Relaxed surfaces of CaCu2O4 (I41/a)

Miller indices refer to the conventional cell with roughly a = 5.7 Å, c = 9.4 Å. A slab's termination, or an adsorbate's site, needn't be the most stable one. Unless it was free, the lattice is the bulk crystal's, which may come from another functional.

A (101) slab with Ca2CuO6 beyond the crystal's formula (Ca6Cu9O22, net moment 1 μB), relaxed in r2SCAN:
37
Lattice="5.7055 0 0 -2.8528 5.4944 0 0 0 27.708" pbc="T T F"
O 3.065 0.88 7.661
O 2.919 2.158 8.073
O 0.488 1.235 8.362
Ca -1.455 4.722 8.494
Cu 1.359 2.647 8.989
O 2.284 4.154 9.619
Ca 4.38 1.02 9.686
O -0.205 3.129 9.822
O -0.576 5.471 10.468
O 3.003 2.197 11.276
Cu 1.436 1.279 11.429
Cu 0 4.032 11.411
Cu 2.862 4.008 11.387
O -0.124 0.332 11.583
O 0.597 2.597 12.372
O 0.147 4.993 12.968
O 3.465 3.81 13.111
Ca 4.281 1.529 13.265
Cu -1.426 5.279 13.854
Ca 1.425 3.535 14.444
O 2.241 1.254 14.597
O 5.559 0.071 14.741
O -0.597 2.467 15.336
O 0.124 4.732 16.125
Cu 0 1.032 16.297
Cu 2.843 1.056 16.322
Cu -1.436 3.784 16.279
O 2.703 2.867 16.432
O -2.276 5.087 17.24
O 0.205 1.935 17.886
Ca 1.325 4.044 18.022
O 3.422 0.91 18.089
Cu 4.347 2.417 18.719
Ca 1.455 0.342 19.214
O -0.488 3.829 19.346
O 2.787 2.906 19.636
O 2.64 4.184 20.047

A (101) slab with O4 beyond the crystal's formula (Ca8Cu16O36), relaxed in r2SCAN:
60
Lattice="6.1908 0 0 0.9325 10.1273 0 0 0 26.5607" pbc="T T F"
O 4.379 8.513 7.408
O 3.051 8.988 7.484
Cu 4.249 10.002 8.461
Ca 3.483 7.012 9.011
O 1.758 5.28 9.119
O 4.932 0.058 9.181
Ca 0.261 1.711 9.249
O 2.551 1.3 9.274
O 0.555 5.957 9.337
O 4.521 3.021 9.778
O 1.828 8.119 10.016
O 4.292 8.477 10.617
O 0.671 3.403 10.692
Cu 2.208 4.401 10.741
Cu 5.3 4.37 10.748
O 3.766 5.392 10.742
Cu 3.55 1.835 10.775
Cu 5.87 9.435 10.845
Cu 0.966 6.83 10.949
Cu 2.735 9.442 10.899
O 0.272 0.286 11.109
O 2.628 0.66 11.822
O 6.051 5.672 11.826
O 4.507 2.218 12.32
O 2.389 3.801 12.476
O 1.839 7.19 12.499
O 5.901 8.767 12.55
Ca 0.744 2.026 12.697
Ca 4.233 7.006 12.661
Cu 4.028 3.699 13.28
Cu 1.399 8.762 13.28
Ca 3.822 0.391 13.899
Ca 1.121 5.372 13.864
O 3.087 8.758 14.011
O 0.026 0.207 14.062
O 5.667 3.596 14.085
O 3.549 5.179 14.24
O 2.005 1.725 14.735
O 5.428 6.738 14.739
O 1.593 7.111 15.451
Cu 0.899 0.567 15.612
Cu 3.119 8.089 15.715
Cu 6.253 8.082 15.662
O 4.29 2.005 15.819
Cu 2.756 3.027 15.813
Cu 5.848 2.996 15.819
Cu 4.506 5.562 15.786
O 1.194 3.994 15.869
O 4.696 9.047 15.944
O 0.969 9.405 16.545
O 3.535 4.376 16.783
O 1.31 1.441 17.224
Ca 1.604 5.686 17.311
O 5.505 6.097 17.287
O 6.298 2.117 17.442
O 3.124 7.339 17.38
Ca 4.573 0.385 17.549
Cu 4.74 7.523 18.099
O 5.938 8.537 19.076
O 4.61 9.012 19.153

A (101) slab with CaO6 beyond the crystal's formula (Ca10Cu18O42), relaxed in r2SCAN:
70
Lattice="6.1908 0 0 0.9325 10.1273 0 0 0 27.708" pbc="T T F"
O 3.131 7.797 7.744
O 6.484 3.656 7.937
O 5.435 4.538 7.919
O 4.192 8.562 8.133
O 1.283 0.188 8.357
Ca 0.883 8.581 8.493
Cu 2.946 0.068 8.993
Cu 0.567 5.115 9.018
Ca 0.232 1.767 9.615
O 5.643 10.063 9.611
Ca 3.821 6.728 9.748
O 2.191 5.113 9.755
O 6.185 6.663 9.765
O 2.59 1.554 9.948
O 4.559 3.025 10.506
O 1.94 8.12 10.451
O 0.719 3.425 11.233
O 4.253 8.495 11.276
Cu 2.278 4.37 11.411
Cu 5.364 4.362 11.438
Cu 0.926 6.935 11.384
Cu 2.706 9.467 11.423
Cu 5.797 9.47 11.37
O 0.221 0.306 11.535
Cu 3.563 1.848 11.452
O 3.824 5.322 11.634
O 2.561 0.65 12.416
O 6.154 5.739 12.357
O 1.862 7.25 12.935
O 4.501 2.159 12.993
O 2.346 3.711 13.121
O 5.921 8.841 13.093
Ca 0.691 1.973 13.257
Ca 4.275 7.044 13.263
Cu 4.028 3.699 13.854
Cu 1.399 8.762 13.854
Ca 3.781 0.353 14.445
Ca 1.174 5.424 14.451
O 5.71 3.686 14.587
O 3.068 8.684 14.616
O 3.555 5.238 14.715
O 6.194 0.147 14.773
O 5.495 6.748 15.292
O 1.902 1.658 15.351
O 4.231 2.075 16.074
O 1.644 7.091 16.173
Cu 0.939 0.462 16.324
Cu 2.692 3.035 16.27
Cu 5.778 3.027 16.297
Cu 4.493 5.549 16.256
Cu 3.191 8.055 16.338
Cu 6.282 8.058 16.286
O 4.736 9.03 16.432
O 1.146 3.972 16.475
O 3.497 4.372 17.202
O 7.049 9.405 17.257
O 5.466 5.843 17.76
O 1.87 0.734 17.943
Ca 4.235 0.67 17.96
O 5.865 2.284 17.953
Ca 1.633 5.63 18.093
O 3.345 7.462 18.097
Cu 1.298 2.282 18.69
Cu 5.11 7.329 18.715
Ca 1.915 8.944 19.215
O 6.773 7.209 19.351
O 4.797 8.963 19.575
O 2.621 2.859 19.789
O 1.572 3.741 19.771
O 5.857 9.728 19.964

A (101) slab with CaO6 beyond the crystal's formula (Ca10Cu18O42, net moment 2 μB), relaxed in r2SCAN:
70
Lattice="6.1908 0 0 0.9325 10.1273 0 0 0 27.708" pbc="T T F"
O 3.228 7.831 7.707
O 6.44 3.682 7.948
O 5.397 4.595 7.941
O 4.229 8.62 8.061
O 1.273 0.19 8.348
Ca 0.853 8.619 8.527
Cu 2.932 0.113 8.994
Cu 0.544 5.136 9.022
Ca 0.234 1.8 9.601
O 5.625 10.093 9.613
O 2.171 5.122 9.766
Ca 3.825 6.674 9.793
O 6.17 6.695 9.764
O 2.573 1.588 9.945
O 1.958 8.11 10.431
O 4.554 3.035 10.52
O 0.716 3.424 11.249
O 4.257 8.492 11.26
Cu 2.272 4.369 11.421
Cu 0.927 6.945 11.378
Cu 2.71 9.464 11.408
Cu 5.795 9.478 11.367
O 0.224 0.304 11.52
Cu 3.557 1.852 11.453
Cu 5.366 4.364 11.452
O 3.821 5.319 11.654
O 2.56 0.64 12.411
O 6.155 5.753 12.356
O 1.87 7.258 12.926
O 4.496 2.154 12.997
O 2.342 3.706 13.13
O 5.924 8.842 13.085
Ca 0.687 1.967 13.255
Ca 4.279 7.047 13.27
Cu 4.028 3.699 13.854
Cu 1.399 8.762 13.854
Ca 3.777 0.35 14.438
Ca 1.178 5.431 14.453
O 5.714 3.691 14.578
O 3.065 8.682 14.623
O 3.56 5.244 14.711
O 6.186 0.139 14.782
O 5.496 6.757 15.297
O 1.901 1.644 15.352
O 4.235 2.078 16.054
O 1.641 7.093 16.188
Cu 0.938 0.452 16.33
Cu 2.69 3.033 16.257
Cu 5.784 3.028 16.287
Cu 4.499 5.545 16.255
Cu 3.193 8.046 16.341
Cu 6.278 8.061 16.3
O 4.731 9.032 16.448
O 1.149 3.974 16.459
O 3.502 4.362 17.188
O 7.03 9.415 17.277
O 5.482 5.809 17.763
O 1.886 0.702 17.944
Ca 4.231 0.723 17.915
O 5.885 2.276 17.942
Ca 1.631 5.597 18.107
O 3.363 7.432 18.096
Cu 1.321 2.261 18.686
Cu 5.124 7.284 18.714
Ca 1.945 8.906 19.181
O 6.783 7.207 19.36
O 4.759 8.905 19.647
O 2.659 2.802 19.767
O 1.615 3.715 19.76
O 5.76 9.694 20.001

A (101) slab with CuO4 beyond the crystal's formula (Ca4Cu9O20, net moment 1 μB), relaxed in r2SCAN:
33
Lattice="5.7055 0 0 -2.8528 5.4944 0 0 0 26.5607" pbc="T T F"
O 1.426 1.366 7.36
O 2.636 1.96 7.36
Cu 1.425 2.845 8.463
Ca 4.242 0.982 9.173
O 2.165 4.303 9.154
O -0.14 2.927 9.312
O -0.609 5.435 9.896
O 2.985 2.215 10.658
Cu -0.024 3.992 10.835
Cu 2.854 4.042 10.824
Cu 1.431 1.266 10.857
O -0.142 0.353 11.031
O 0.607 2.589 11.824
O 0.135 4.992 12.373
O 3.469 3.812 12.535
Ca 4.275 1.536 12.698
Cu -1.426 5.279 13.28
Ca 1.431 3.528 13.862
O 2.237 1.252 14.026
O 5.57 0.072 14.187
O -0.607 2.475 14.737
O 0.142 4.711 15.529
Cu 2.851 1.022 15.737
Cu 0.024 1.072 15.726
Cu -1.431 3.798 15.703
O 2.721 2.849 15.903
O -2.244 5.123 16.664
O 0.14 2.137 17.249
O 3.541 0.761 17.406
Ca 1.464 4.082 17.388
Cu 4.281 2.219 18.098
O 3.07 3.104 19.2
O -1.426 3.698 19.201

A (101) slab with Ca3O6 beyond the crystal's formula (Ca12Cu18O42, net moment 2 μB), relaxed in r2SCAN:
72
Lattice="6.1908 0 0 -0.9325 10.1273 0 0 0 29.9613" pbc="T T F"
O 2.579 10.025 8.293
O 4.326 0.123 9.28
O 3.453 7.559 9.27
O 0.541 2.7 9.359
O 0.756 5.34 9.492
Ca 1.771 0.883 9.646
Ca 4.741 5.703 9.643
Cu 1.648 3.917 10.123
Cu 4.394 8.806 10.075
Ca 1.642 7.115 10.688
O 2.719 2.527 10.811
O 0.043 0.073 10.919
Ca 5.111 2.214 10.855
O 5.422 7.541 10.866
O 2.803 5.121 10.957
O 1.536 9.551 11.485
O 5.101 4.466 11.603
O 0.567 2.758 12.441
O 3.205 7.816 12.391
Cu 2.256 2.055 12.546
Cu 3.554 4.581 12.546
Cu -0.014 9.646 12.471
Cu 3.085 9.632 12.508
Cu 0.467 4.581 12.566
Cu 4.894 7.11 12.573
O 3.921 1.32 12.714
O 0.375 6.393 12.746
O 2.016 4.703 13.52
O 4.647 9.745 13.47
O 0.808 9.08 14.021
O 4.361 4.01 14.1
O 1.785 1.603 14.251
O 4.415 6.668 14.279
Ca 5.574 1.92 14.394
Ca 2.013 6.992 14.383
Cu 2.714 0.2 14.955
Cu 5.342 5.261 15.006
Ca 2.482 3.541 15.568
Ca 5.111 8.595 15.578
O 0.08 3.857 15.71
O 2.708 8.92 15.682
O 3.694 1.451 15.861
O 0.125 6.508 15.94
O 6.04 0.757 16.441
O 2.476 5.842 16.491
O 4.135 4.141 17.248
O 0.558 9.195 17.215
Cu 1.398 0.88 17.395
Cu 4.502 0.88 17.416
Cu 5.8 3.405 17.415
Cu 2.229 8.478 17.388
O 1.298 2.703 17.52
Cu 0.946 5.942 17.49
Cu 4.038 5.956 17.454
O 3.918 7.772 17.571
O 2.955 0.995 18.358
O 5.588 6.037 18.477
O 5.253 0.339 19.005
O 1.822 5.387 19.042
Ca 2.945 3.247 19.107
O 1.701 8.047 19.096
O 5.337 2.933 19.15
Ca -0.709 8.473 19.273
Cu 0.217 1.543 19.838
Cu 2.73 6.782 19.886
Ca 0.094 4.578 20.315
Ca 2.382 9.884 20.319
O 1.109 0.121 20.469
O 1.324 2.76 20.603
O 3.73 5.338 20.681
O 3.671 8.029 20.691
O 4.544 5.563 21.668

A (101) slab with Ca3O6 beyond the crystal's formula (Ca12Cu18O42), relaxed in r2SCAN:
72
Lattice="6.1908 0 0 -0.9325 10.1273 0 0 0 27.708" pbc="T T F"
O 1.965 1.958 7.678
O 3.178 1.507 8.082
O -0.141 6.287 8.195
O 3.493 4.099 8.356
O -0.224 8.93 8.373
Ca 1.246 4.342 8.497
Ca 3.817 9.351 8.554
Cu 4.33 2.667 8.985
Cu 0.796 7.572 8.994
Ca 1.465 0.679 9.633
O 5.248 1.15 9.616
Ca 4.288 5.804 9.644
O 1.851 6.235 9.726
O 5.489 3.794 9.846
O 1.872 8.867 9.796
O 4.171 8.126 10.447
O 1.556 3.081 10.466
O 3.167 1.384 11.249
O -0.327 6.461 11.315
Cu 4.845 0.688 11.381
Cu 0.02 3.201 11.423
Cu 3.101 3.199 11.425
Cu 1.359 5.754 11.437
Cu -0.467 8.276 11.418
Cu 2.623 8.28 11.387
O 3.022 5.014 11.604
O -0.601 10.099 11.564
O 4.659 3.305 12.38
O 1.084 8.427 12.365
O 3.415 7.7 12.942
O 0.814 2.638 12.978
O 4.398 0.242 13.101
O 0.87 5.289 13.138
Ca 2.005 0.567 13.25
Ca 4.652 5.615 13.265
Cu 4.393 8.965 13.832
Cu 1.798 3.893 13.876
Ca 1.539 7.242 14.443
Ca 5.119 2.163 14.458
O 2.725 2.488 14.607
O 5.321 7.569 14.57
O 0.119 0.092 14.73
O 2.776 5.157 14.766
O 5.107 4.431 15.343
O 1.532 9.552 15.328
O 0.601 2.759 16.144
O 3.169 7.843 16.104
Cu 2.278 2.042 16.327
Cu 0.467 4.582 16.29
Cu 3.567 4.577 16.321
Cu 4.832 7.103 16.271
Cu -0.02 9.657 16.285
Cu 3.089 9.659 16.283
O 0.327 6.396 16.393
O 3.956 1.346 16.459
O 4.635 9.776 17.242
O 2.02 4.731 17.261
O 4.318 3.99 17.912
O 0.702 9.063 17.862
O 4.339 6.623 17.982
O 1.875 1.58 18.092
Ca 5.658 2.052 18.075
Ca 1.903 7.054 18.064
Cu 2.794 0.063 18.723
Cu 5.395 5.285 18.714
Ca 2.374 3.507 19.154
Ca 4.945 8.515 19.211
O 0.224 3.927 19.335
O 2.698 8.758 19.353
O 0.141 6.571 19.513
O 3.946 1.223 19.626
O 5.159 0.772 20.03

A (101) slab with Ca3O6 beyond the crystal's formula (Ca12Cu18O42, net moment 2 μB), relaxed in r2SCAN:
72
Lattice="6.1908 0 0 -0.9325 10.1273 0 0 0 27.708" pbc="T T F"
O 2.05 1.914 7.576
O 3.218 1.504 8.001
O -0.172 6.323 8.208
O 3.467 4.092 8.364
O -0.185 8.993 8.372
Ca 1.215 4.451 8.527
Ca 3.863 9.299 8.553
Cu 4.34 2.679 8.981
Cu 0.795 7.603 9
O 5.243 1.147 9.596
Ca 4.287 5.811 9.645
Ca 1.456 0.658 9.672
O 1.863 6.274 9.747
O 5.483 3.8 9.843
O 1.893 8.892 9.803
O 1.55 3.082 10.446
O 4.181 8.121 10.458
O 3.165 1.386 11.23
O -0.324 6.461 11.331
Cu 4.843 0.689 11.372
Cu 0.018 3.198 11.417
Cu 3.097 3.199 11.414
Cu 1.363 5.762 11.447
Cu -0.461 8.274 11.426
Cu 2.631 8.288 11.391
O 3.021 5.012 11.607
O -0.603 10.1 11.571
O 4.655 3.299 12.373
O 1.089 8.434 12.369
O 3.417 7.701 12.948
O 0.817 2.634 12.97
O 4.398 0.247 13.095
O 0.867 5.282 13.142
Ca 2.007 0.568 13.257
Ca 4.65 5.614 13.266
Cu 4.393 8.968 13.834
Cu 1.798 3.89 13.874
Ca 1.541 7.243 14.442
Ca 5.117 2.162 14.451
O 2.726 2.483 14.613
O 5.324 7.576 14.566
O 0.116 0.096 14.738
O 2.774 5.156 14.76
O 5.101 4.423 15.339
O 1.536 9.559 15.335
O 0.603 2.757 16.137
O 3.17 7.846 16.101
Cu 2.281 2.042 16.336
Cu 0.461 4.583 16.282
Cu 3.56 4.569 16.317
Cu 4.828 7.095 16.261
Cu -0.018 9.66 16.292
Cu 3.094 9.659 16.294
O 0.324 6.396 16.377
O 3.959 1.345 16.478
O 2.01 4.737 17.25
O 4.641 9.775 17.262
O 4.298 3.965 17.905
O 0.708 9.057 17.865
Ca 5.668 2.072 18.036
O 4.328 6.584 17.961
O 1.88 1.584 18.112
Ca 1.904 7.047 18.063
Cu 2.784 0.051 18.727
Cu 5.395 5.254 18.708
Ca 2.328 3.559 19.155
Ca 4.976 8.406 19.181
O 0.185 3.865 19.336
O 2.724 8.765 19.344
O 0.172 6.534 19.5
O 3.906 1.226 19.707
O 5.074 0.817 20.132

A (101) slab with Ca2CuO4 beyond the crystal's formula (Ca6Cu9O20, net moment 1 μB), relaxed in r2SCAN:
35
Lattice="5.7055 0 0 -2.8528 5.4944 0 0 0 26.5607" pbc="T T F"
O 3.005 2.383 7.625
O 0.661 1.159 7.783
Ca -1.614 4.49 7.978
Cu 1.432 2.665 8.426
Ca 4.337 1.074 9.048
O 2.163 4.223 9.14
O -0.178 3.071 9.24
O -0.594 5.441 9.868
O 2.995 2.201 10.713
Cu 1.433 1.266 10.842
Cu -0.002 4.014 10.822
Cu 2.83 4.019 10.855
O -0.137 0.343 11.013
O 0.606 2.589 11.797
O 0.14 4.987 12.377
O 3.462 3.81 12.555
Ca 4.284 1.529 12.683
Cu -1.426 5.279 13.28
Ca 1.422 3.535 13.878
O 2.243 1.254 14.005
O 5.566 0.077 14.184
O -0.606 2.475 14.764
O 0.137 4.721 15.547
Cu 2.876 1.045 15.705
Cu 0.002 1.05 15.739
Cu -1.433 3.798 15.718
O 2.71 2.863 15.847
O -2.259 5.118 16.693
O 0.178 1.993 17.32
O 3.543 0.841 17.42
Ca 1.368 3.99 17.512
Cu 4.274 2.399 18.135
Ca 1.614 0.574 18.583
O -0.661 3.905 18.777
O 2.701 2.681 18.936

A (101) slab with CaO2 beyond the crystal's formula (Ca10Cu18O38, net moment 2 μB), relaxed in r2SCAN:
66
Lattice="5.7055 0 0 0 10.9887 0 0 0 27.708" pbc="T T F"
O 4.127 6.679 8.021
O 5.445 7.224 8.002
O 3.126 2.366 8.144
Ca 4.237 4.266 8.571
Cu 1.63 2.804 8.994
Cu 4.268 8.221 9.036
Ca 4.179 0.951 9.64
O 2.291 4.418 9.719
O 5.046 9.704 9.67
O 5.648 2.927 9.772
Ca 1.388 6.573 9.778
O 2.715 8.441 9.887
O 5.093 5.406 10.43
O 2.235 10.917 10.46
O 2.987 2.228 11.256
O 0.133 7.697 11.278
Cu 1.426 1.261 11.4
Cu 5.704 3.959 11.373
Cu 2.847 4.071 11.446
Cu 4.287 6.757 11.443
Cu 0.001 9.526 11.368
Cu 2.843 9.491 11.408
O 5.554 0.345 11.534
O 2.712 5.871 11.665
O 0.594 2.569 12.373
O 3.478 8.089 12.404
O 0.127 4.976 12.918
O 2.99 10.478 12.953
O 0.607 9.326 13.094
Ca 4.264 1.518 13.241
O 3.449 3.804 13.151
Ca 1.428 7.047 13.297
Cu 4.279 5.279 13.854
Cu 1.426 10.774 13.854
Ca 1.424 3.511 14.411
Ca 4.294 9.04 14.467
O 2.246 1.233 14.614
O 5.11 6.755 14.557
O 5.569 0.08 14.755
O 2.726 5.582 14.79
O 5.08 2.469 15.304
O 2.259 7.99 15.335
O 0.14 4.687 16.043
O 3.004 10.214 16.174
Cu 2.852 1.033 16.34
Cu 0.01 1.067 16.301
Cu 4.272 3.801 16.265
Cu 0.006 6.488 16.262
Cu 2.854 6.599 16.335
Cu 1.427 9.297 16.308
O 2.72 2.861 16.43
O 5.571 8.331 16.452
O 0.617 10.63 17.248
O 3.466 5.152 17.278
O 0.138 2.117 17.821
Ca 1.464 3.985 17.93
O 2.911 7.631 17.936
O 3.512 0.854 18.038
O 0.562 6.141 17.989
Ca 4.379 9.608 18.068
Cu 4.29 2.337 18.672
Cu 1.222 7.755 18.714
Ca 4.321 6.292 19.137
O 5.432 8.193 19.564
O 3.113 3.334 19.706
O 4.432 3.879 19.687

A (101) slab with CaCuO2 beyond the crystal's formula (Ca6Cu11O22, net moment 1 μB), relaxed in r2SCAN:
39
Lattice="5.7055 0 0 -2.8528 5.4944 0 0 0 28.4295" pbc="T T F"
Ca 4.151 0.717 7.766
O 1.57 3.961 7.936
O -0.669 5.346 8.29
O 3.047 2.127 9.144
Cu 1.445 1.219 9.273
Cu 2.8 3.946 9.327
Cu 0.205 4.073 9.306
O -0.151 0.304 9.429
O 0.631 2.547 10.228
O 0.124 4.995 10.932
O 3.503 3.798 11.017
Ca 4.287 1.538 11.2
Cu -1.43 5.278 11.786
Ca 1.424 3.534 12.38
O 2.221 1.265 12.516
O 5.548 0.067 12.668
O -0.608 2.475 13.245
O 0.141 4.723 14.065
Cu 0 1.051 14.215
Cu 2.853 1.051 14.215
Cu -1.426 3.798 14.215
O 2.712 2.873 14.365
O -2.245 5.12 15.185
O 0.158 2.034 15.761
O 3.484 0.837 15.914
Ca 1.429 4.062 16.049
Cu 4.283 2.318 16.643
Ca 1.418 0.563 17.229
O -0.65 3.798 17.412
O 2.728 2.601 17.497
O 2.222 5.049 18.202
O 0.151 1.798 19.001
Cu 2.647 3.523 19.124
Cu 0.053 3.65 19.102
Cu 4.261 0.882 19.156
O -0.194 5.469 19.286
O 3.522 2.25 20.139
O 1.283 3.634 20.493
Ca 1.555 1.385 20.663

A (101) slab with Cu2 beyond the crystal's formula (Ca10Cu22O40, net moment 1.8 μB), relaxed in r2SCAN:
72
Lattice="6.1908 0 0 -0.9325 10.1273 0 0 0 28.4295" pbc="T T F"
Ca 1.405 0.754 7.867
O 5.446 1.715 8.068
O 1.485 3.037 8.348
O 1.05 8.668 8.429
O -0.268 6.466 9.053
O 3.099 1.343 9.245
Cu -0.016 2.9 9.339
Cu 3.068 3.181 9.254
O 2.991 4.991 9.348
Cu -0.503 8.222 9.292
Cu 2.505 8.177 9.324
Cu 1.359 5.747 9.357
Cu 4.8 0.707 9.464
O -0.657 10.056 9.659
O 4.626 3.263 10.227
O 4.033 7.824 10.234
Ca 4.687 5.575 10.935
O 0.798 2.741 10.991
O 4.266 0.11 11.1
O 0.866 5.377 11.129
Ca 1.977 0.708 11.297
Cu 4.47 8.932 11.694
Cu 1.809 3.984 11.824
Ca 5.095 2.202 12.4
O 2.751 2.57 12.541
Ca 1.476 7.153 12.536
O 5.349 7.504 12.454
O 2.848 5.244 12.644
O 0.042 0.081 12.724
O 5.158 4.491 13.214
O 1.482 9.506 13.243
O 3.196 7.83 13.99
O 0.572 2.762 14.068
Cu 2.247 2.048 14.215
Cu 0.491 4.576 14.237
Cu 3.627 4.612 14.183
Cu 4.876 7.111 14.215
Cu -0.065 9.61 14.247
Cu 3.071 9.647 14.192
O 3.922 1.333 14.361
O 0.365 6.393 14.439
O 2.079 4.716 15.186
O 4.594 9.732 15.216
O 4.452 4.015 15.705
O 0.713 8.978 15.786
O 1.743 1.526 15.889
Ca 2.086 7.069 15.894
Ca 5.59 1.893 16.029
O 4.404 6.719 15.976
Cu 2.685 0.111 16.606
Cu 5.283 5.291 16.735
Ca 2.517 3.387 17.133
O 0.228 3.985 17.329
O 2.696 8.846 17.301
O 3.696 1.354 17.438
Ca 5.066 8.648 17.495
O 6.059 0.833 18.202
O -0.472 6.398 18.196
O 4.219 4.167 18.771
Cu -0.306 3.388 18.965
Cu 4.51 1.195 19.09
Cu 1.057 6.046 19.105
Cu 4.064 6.001 19.137
Cu 2.203 8.476 19.072
O 0.571 9.232 19.082
Cu 1.426 0.914 19.175
O 1.395 2.753 19.185
O 3.83 7.757 19.377
O 2.511 5.554 20.001
O 3.009 1.059 20.081
O 5.239 2.381 20.361
Ca 3.089 3.341 20.562
